Relaxed point defects in La2NiGa (P21/m)

Each is one defect in a periodic cell, named by the atoms that it adds and removes. Nearby atoms may have rearranged, and its site needn't be the most stable one. Unless it was free, the lattice is the bulk crystal's, which may come from another functional.

One interstitial Si atom (Ga16La32Ni16Si), relaxed in r2SCAN with the lattice free:
65
Lattice="-9.5798 0.0095 -8.6237 10.7474 -8.9155 0.1864 -10.737 -8.9039 -0.1773" pbc="T T T"
La -7.874 -10.196 -7.965
La -13.776 -10.054 -7.875
La -8.284 -14.493 -7.764
La -13.705 -5.61 -7.843
La -8.204 -5.507 -7.82
La -8.317 -1.117 -7.775
La -2.912 -5.563 -7.654
La -2.879 -10.047 -7.647
Ni -9.622 -7.903 -7.503
Ni -10.741 -14.446 -6.919
Ni -16.173 -10.03 -6.95
Si -10.676 -9.984 -6.875
Ni -10.707 -5.674 -6.887
Ni -5.375 -14.535 -6.819
Ni -0.031 -10.067 -6.753
Ni -5.372 -5.597 -6.79
Ni -5.266 -10.055 -6.712
Ga -6.254 -16.725 -6.357
Ga -11.654 -12.254 -6.42
Ga -11.804 -7.794 -6.372
Ga -6.171 -3.362 -6.353
Ga -6.116 -12.308 -6.32
Ga -0.776 -12.345 -6.26
Ga -6.074 -7.829 -6.299
Ga -0.758 -7.797 -6.254
La -8.935 -7.907 -4.862
La -8.95 -12.226 -4.831
La -14.447 -7.832 -4.843
La -8.925 -3.385 -4.795
La -3.522 -12.308 -4.713
La -3.481 -7.817 -4.694
La -3.613 -3.335 -4.679
La 1.796 -7.78 -4.554
La -6.043 -14.489 -3.872
La -6.012 -10.074 -3.861
La -0.679 -10.129 -3.86
La -11.497 -10.037 -3.86
La -6.043 -5.606 -3.891
La -0.719 -14.533 -3.788
La -0.687 -5.485 -3.829
La 4.706 -10.061 -3.687
Ga -8.803 -10.056 -2.363
Ga -8.823 -5.607 -2.384
Ga -3.423 -10.076 -2.253
Ga 1.936 -10.022 -2.309
Ga -3.446 -5.607 -2.254
Ga -3.434 -14.489 -2.234
Ga 1.921 -5.603 -2.222
Ga -3.477 -1.139 -2.224
Ni -9.603 -7.828 -1.938
Ni -4.249 -12.28 -1.794
Ni 1.169 -12.274 -1.792
Ni -4.273 -7.841 -1.796
Ni -4.225 -3.382 -1.802
Ni 1.11 -3.376 -1.785
Ni 6.543 -7.813 -1.559
Ni 1.248 -7.823 -1.432
La -1.393 -7.861 -1.006
La -6.687 -12.274 -0.948
La -6.71 -7.817 -0.941
La -1.303 -16.706 -0.828
La -1.306 -12.255 -0.838
La 4.131 -12.341 -0.766
La -1.33 -3.379 -0.833
La 4.088 -7.788 -0.748
